Relaxed structures: Cmcm CrB(010) on Fm-3m MgO(100)

5 cells of CrB(010) on 5 of MgO(100), with [20-1] along [01-3]; the film is strained by +2.1% and +1.9% in the plane and −0.7% along its normal. The learned potential PET-MAD placed the film on the substrate, for up to three pairs of terminations. DFT then relaxed up to 6 Å on each side of the interface, with the rest of the substrate held and the rest of the film rigid, and the same atoms of each slab alone.

The interface (30 B, 30 Cr, 45 Mg and 45 O atoms), relaxed in r2SCAN+rVV10:
150
Lattice="2.9591 5.9181 0 -5.9181 2.9591 0 0 0 43.2" pbc="T T F"
O -1.482 1.479 7.154
Mg -2.962 2.959 7.17
Mg -0.003 2.959 7.17
O -4.441 4.438 7.154
O -1.482 4.438 7.154
O 1.477 4.438 7.154
Mg -2.962 5.918 7.17
Mg -0.003 5.918 7.17
Mg 2.956 5.918 7.17
O -1.482 7.397 7.154
Mg -1.482 1.479 9.258
O -2.962 2.958 9.277
O -0.003 2.959 9.277
Mg -4.441 4.439 9.258
Mg -1.482 4.439 9.258
Mg 1.477 4.439 9.258
O -2.962 5.918 9.277
O -0.003 5.918 9.277
O 2.956 5.918 9.277
Mg -1.482 7.397 9.258
O -1.481 1.479 11.37
Mg -2.961 2.959 11.352
Mg -0.002 2.959 11.352
O -4.44 4.438 11.37
O -1.481 4.438 11.37
O 1.478 4.438 11.37
Mg -2.961 5.918 11.352
Mg -0.002 5.918 11.352
Mg 2.957 5.918 11.352
O -1.481 7.397 11.37
O 0 0 13.453
Mg -1.48 1.48 13.453
O -2.959 2.959 13.453
O 0 2.959 13.453
Mg -4.439 4.439 13.453
Mg -1.48 4.439 13.453
Mg 1.48 4.439 13.453
O -2.959 5.918 13.453
O 0 5.918 13.453
Mg -1.48 7.398 13.453
Mg 0 0 15.545
O -1.48 1.48 15.545
Mg -2.959 2.959 15.545
Mg 0 2.959 15.545
O -4.439 4.439 15.545
O -1.48 4.439 15.545
O 1.48 4.439 15.545
Mg -2.959 5.918 15.545
Mg 0 5.918 15.545
O -1.48 7.398 15.545
O 0 0 17.637
Mg -1.48 1.48 17.637
O -2.959 2.959 17.637
O 0 2.959 17.637
Mg -4.439 4.439 17.637
Mg -1.48 4.439 17.637
Mg 1.48 4.439 17.637
O -2.959 5.918 17.637
O 0 5.918 17.637
Mg -1.48 7.398 17.637
O -1.479 1.479 19.737
Mg -2.961 2.963 19.735
Mg 0.007 2.962 19.734
O -4.439 4.441 19.735
O -1.482 4.437 19.734
O 1.484 4.439 19.735
Mg -2.958 5.918 19.74
Mg -0.003 5.915 19.735
O -1.476 7.393 19.735
Mg -2.955 8.871 19.734
Mg -1.474 1.475 21.813
O -2.971 2.983 21.831
O 0.025 2.976 21.825
Mg -4.462 4.429 21.839
Mg -1.464 4.418 21.833
Mg 1.475 4.456 21.846
O -0.024 5.904 21.832
Mg -1.462 7.408 21.839
O -2.943 8.85 21.824
O -2.953 5.914 21.861
O -1.476 1.472 23.768
Mg -2.95 5.881 23.873
Mg 0 2.94 23.968
Mg -2.92 2.958 23.951
O -4.484 4.443 23.988
O -1.465 4.401 24.003
O 1.495 4.469 24.014
Mg 2.94 5.913 23.973
Mg -0.005 5.958 23.968
O -1.448 7.41 24.019
Cr -1.287 3.789 26.345
Cr 0.605 1.361 26.369
Cr -3.671 1.89 26.379
Cr 1.173 5.405 26.404
Cr -3.039 6.118 26.559
B -1.535 1.641 26.791
B 0.779 3.395 26.841
B -3.317 3.995 26.836
B -0.923 5.79 26.835
B -2.703 8.181 26.854
B -2.429 2.812 27.838
B -0.64 0.479 27.858
B -0.072 4.595 27.88
B -4.226 5.179 27.927
B -1.81 6.978 27.938
Cr -0.382 2.525 28.526
Cr -4.489 3.125 28.538
Cr -2.126 4.876 28.544
Cr 0.257 6.678 28.528
Cr 1.999 4.322 28.553
Cr -0.654 0.46 30.139
Cr -2.424 2.822 30.136
Cr -0.059 4.601 30.14
Cr -4.205 5.194 30.148
Cr -1.833 6.967 30.149
B -0.355 2.529 30.757
B -4.498 3.121 30.757
B 2.012 4.304 30.757
B -2.131 4.896 30.757
B 0.236 6.672 30.757
B 0.532 1.346 31.769
B -3.611 1.938 31.769
B -1.244 3.713 31.769
B 1.124 5.489 31.769
B -3.019 6.08 31.769
Cr -1.539 1.643 32.377
Cr 0.829 3.418 32.377
Cr -3.314 4.01 32.377
Cr -0.947 5.786 32.377
Cr -2.722 8.153 32.377
Cr 0.534 1.345 33.984
Cr -3.608 1.937 33.984
Cr -1.241 3.712 33.984
Cr 1.126 5.487 33.984
Cr -3.016 6.079 33.984
B -1.539 1.64 34.608
B 0.828 3.416 34.608
B -3.315 4.008 34.608
B -0.948 5.783 34.608
B -2.723 8.15 34.608
B -0.653 0.457 35.69
B -2.429 2.824 35.69
B -0.061 4.6 35.69
B -4.204 5.192 35.69
B -1.837 6.967 35.69
Cr -0.357 2.53 36.105
Cr -4.5 3.122 36.105
Cr 2.01 4.305 36.105
Cr -2.133 4.897 36.105
Cr 0.235 6.673 36.105

The strained slab of Cmcm CrB(010) alone (30 B and 30 Cr atoms), relaxed in r2SCAN+rVV10:
60
Lattice="2.9591 5.9181 0 -5.9181 2.9591 0 0 0 23.04" pbc="T T F"
Cr 0.545 1.34 6.692
Cr -3.597 1.932 6.692
Cr -1.23 3.707 6.692
Cr 1.137 5.483 6.692
Cr -3.005 6.074 6.692
B -1.526 1.636 7.07
B 0.841 3.411 7.07
B -3.301 4.003 7.07
B -0.934 5.779 7.07
B -2.709 8.146 7.07
B -0.638 0.452 8.153
B -2.414 2.819 8.153
B -0.046 4.595 8.153
B -4.189 5.187 8.153
B -1.822 6.962 8.153
Cr -0.342 2.523 8.797
Cr -4.485 3.115 8.797
Cr 2.025 4.299 8.797
Cr -2.118 4.891 8.797
Cr 0.25 6.666 8.797
Cr -0.638 0.452 10.404
Cr -2.414 2.82 10.404
Cr -0.046 4.595 10.404
Cr -4.189 5.187 10.404
Cr -1.822 6.962 10.404
B -0.342 2.523 11.015
B -4.485 3.115 11.015
B 2.025 4.299 11.015
B -2.118 4.891 11.015
B 0.25 6.666 11.015
B 0.545 1.34 12.027
B -3.598 1.932 12.027
B -1.23 3.708 12.027
B 1.137 5.483 12.027
B -3.006 6.075 12.027
Cr -1.526 1.637 12.636
Cr 0.842 3.413 12.636
Cr -3.301 4.005 12.636
Cr -0.934 5.78 12.636
Cr -2.709 8.147 12.636
Cr 0.548 1.339 14.242
Cr -3.595 1.931 14.242
Cr -1.228 3.706 14.242
Cr 1.139 5.482 14.242
Cr -3.003 6.074 14.242
B -1.526 1.635 14.866
B 0.841 3.41 14.866
B -3.302 4.002 14.866
B -0.934 5.777 14.866
B -2.71 8.145 14.866
B -0.64 0.451 15.948
B -2.415 2.819 15.948
B -0.048 4.594 15.948
B -4.191 5.186 15.948
B -1.824 6.961 15.948
Cr -0.344 2.524 16.363
Cr -4.487 3.116 16.363
Cr 2.023 4.3 16.363
Cr -2.12 4.892 16.363
Cr 0.248 6.667 16.363

The interface (30 B, 30 Cr, 45 Mg and 45 O atoms), relaxed in r2SCAN+rVV10:
150
Lattice="2.9591 5.9181 0 -5.9181 2.9591 0 0 0 43.2" pbc="T T F"
O -1.482 1.479 6.914
Mg -2.962 2.959 6.93
Mg -0.003 2.959 6.93
O -4.441 4.438 6.914
O -1.482 4.438 6.914
O 1.477 4.438 6.914
Mg -2.962 5.918 6.93
Mg -0.003 5.918 6.93
Mg 2.956 5.918 6.93
O -1.482 7.397 6.914
Mg -1.482 1.479 9.018
O -2.962 2.958 9.037
O -0.003 2.959 9.037
Mg -4.441 4.439 9.018
Mg -1.482 4.439 9.018
Mg 1.477 4.439 9.018
O -2.962 5.918 9.037
O -0.003 5.918 9.037
O 2.956 5.918 9.037
Mg -1.482 7.397 9.018
O -1.481 1.479 11.13
Mg -2.961 2.959 11.113
Mg -0.002 2.959 11.113
O -4.44 4.438 11.13
O -1.481 4.438 11.13
O 1.478 4.438 11.13
Mg -2.961 5.918 11.113
Mg -0.002 5.918 11.113
Mg 2.957 5.918 11.113
O -1.481 7.397 11.13
O 0 0 13.213
Mg -1.48 1.48 13.213
O -2.959 2.959 13.213
O 0 2.959 13.213
Mg -4.439 4.439 13.213
Mg -1.48 4.439 13.213
Mg 1.48 4.439 13.213
O -2.959 5.918 13.213
O 0 5.918 13.213
Mg -1.48 7.398 13.213
Mg 0 0 15.306
O -1.48 1.48 15.306
Mg -2.959 2.959 15.306
Mg 0 2.959 15.306
O -4.439 4.439 15.306
O -1.48 4.439 15.306
O 1.48 4.439 15.306
Mg -2.959 5.918 15.306
Mg 0 5.918 15.306
O -1.48 7.398 15.306
O 0 0 17.398
Mg -1.48 1.48 17.398
O -2.959 2.959 17.398
O 0 2.959 17.398
Mg -4.439 4.439 17.398
Mg -1.48 4.439 17.398
Mg 1.48 4.439 17.398
O -2.959 5.918 17.398
O 0 5.918 17.398
Mg -1.48 7.398 17.398
Mg 0 0 19.509
O -1.482 1.48 19.5
Mg -2.965 2.955 19.496
Mg 0.004 2.953 19.496
O -4.439 4.441 19.5
O -1.48 4.439 19.473
O 1.479 4.436 19.5
Mg -2.963 5.924 19.496
Mg 0.006 5.922 19.496
O -1.477 7.397 19.5
Mg -1.48 4.439 21.501
O 0 0 21.596
Mg -1.478 1.489 21.61
O -2.934 2.981 21.611
O -0.023 2.985 21.61
Mg -4.429 4.437 21.61
Mg 1.47 4.44 21.61
O -2.937 5.893 21.61
O -0.026 5.896 21.611
Mg -1.482 7.388 21.61
O -1.474 1.538 23.646
O -4.381 4.434 23.645
O 1.421 4.444 23.645
O -1.486 7.34 23.646
Mg 0 0 23.75
Mg -3.037 2.9 23.777
Mg 0.059 2.882 23.779
Mg -3.019 5.995 23.779
Mg 0.077 5.978 23.778
O -1.481 4.439 24.238
B -1.483 4.439 25.689
B 0.277 2.07 26.287
B -3.859 2.679 26.278
B 0.891 6.201 26.279
B -3.245 6.81 26.286
Cr -1.78 2.335 26.627
Cr 0.616 4.144 26.629
Cr -3.584 4.736 26.628
Cr -1.188 6.544 26.626
Cr 2.955 5.919 26.753
Cr -1.484 4.44 28.208
Cr 0.294 2.089 28.343
Cr -3.835 2.656 28.337
Cr 0.867 6.223 28.337
Cr -3.261 6.79 28.343
B -1.771 2.368 28.898
B 0.589 4.148 28.898
B -3.557 4.731 28.897
B 2.955 5.919 28.924
B -1.197 6.511 28.898
B -0.892 1.188 29.933
B 1.475 2.96 29.934
B -2.655 3.558 29.904
B -0.313 5.321 29.904
B -2.076 7.691 29.933
Cr -0.606 3.272 30.524
Cr -4.731 3.846 30.54
Cr 1.763 5.033 30.54
Cr -2.362 5.607 30.524
Cr -0.005 7.399 30.539
Cr -0.892 1.185 32.154
Cr 1.475 2.96 32.154
Cr -2.667 3.552 32.154
Cr -0.3 5.327 32.154
Cr -2.075 7.695 32.154
B -0.597 3.256 32.758
B -4.74 3.848 32.758
B 1.77 5.031 32.758
B -2.373 5.623 32.758
B -0.006 7.399 32.758
B 0.29 2.072 33.817
B -3.853 2.664 33.817
B -1.486 4.439 33.817
B 0.882 6.215 33.817
B -3.261 6.806 33.817
Cr -1.781 2.367 34.349
Cr 0.587 4.143 34.349
Cr -3.556 4.735 34.349
Cr 2.954 5.918 34.349
Cr -1.189 6.51 34.349
Cr 0.292 2.074 36.08
Cr -3.851 2.666 36.08
Cr -1.483 4.441 36.08
Cr 0.884 6.217 36.08
Cr -3.259 6.808 36.08
B -1.78 2.369 36.412
B 0.587 4.144 36.412
B -3.555 4.736 36.412
B 2.954 5.919 36.412
B -1.188 6.511 36.412

The strained slab of Cmcm CrB(010) alone (30 B and 30 Cr atoms), relaxed in r2SCAN+rVV10:
60
Lattice="2.9591 5.9181 0 -5.9181 2.9591 0 0 0 24" pbc="T T F"
B 0.289 2.075 6.889
B -3.854 2.667 6.889
B -1.486 4.443 6.889
B 0.881 6.218 6.889
B -3.262 6.81 6.889
Cr -0.007 0.004 7.287
Cr -1.782 2.372 7.287
Cr 0.585 4.147 7.287
Cr -3.558 4.739 7.287
Cr -1.19 6.514 7.287
Cr 0.289 2.075 8.976
Cr -3.854 2.667 8.976
Cr -1.486 4.442 8.976
Cr 0.881 6.218 8.976
Cr -3.262 6.81 8.976
B -0.007 0.004 9.553
B -1.782 2.371 9.553
B 0.585 4.147 9.553
B -3.558 4.738 9.553
B -1.19 6.514 9.553
B -0.894 1.188 10.577
B 1.473 2.963 10.577
B -2.67 3.555 10.577
B -0.303 5.33 10.577
B -2.078 7.697 10.577
Cr -2.966 1.483 11.189
Cr -0.599 3.259 11.189
Cr -4.741 3.851 11.189
Cr 1.769 5.034 11.189
Cr -2.374 5.626 11.189
Cr -0.894 1.188 12.809
Cr 1.473 2.963 12.809
Cr -2.67 3.555 12.809
Cr -0.302 5.33 12.809
Cr -2.078 7.698 12.809
B -2.967 1.483 13.412
B -0.6 3.259 13.412
B -4.742 3.85 13.412
B 1.768 5.034 13.412
B -2.375 5.626 13.412
B 0.288 2.075 14.471
B -3.855 2.667 14.471
B -1.488 4.442 14.471
B 0.879 6.218 14.471
B -3.263 6.809 14.471
Cr -0.007 0.003 15.004
Cr -1.783 2.37 15.004
Cr 0.584 4.146 15.004
Cr -3.558 4.738 15.004
Cr -1.191 6.513 15.004
Cr 0.29 2.077 16.735
Cr -3.853 2.669 16.735
Cr -1.485 4.444 16.735
Cr 0.882 6.22 16.735
Cr -3.261 6.811 16.735
B -0.007 0.004 17.066
B -1.782 2.372 17.066
B 0.585 4.147 17.066
B -3.558 4.739 17.066
B -1.19 6.514 17.066
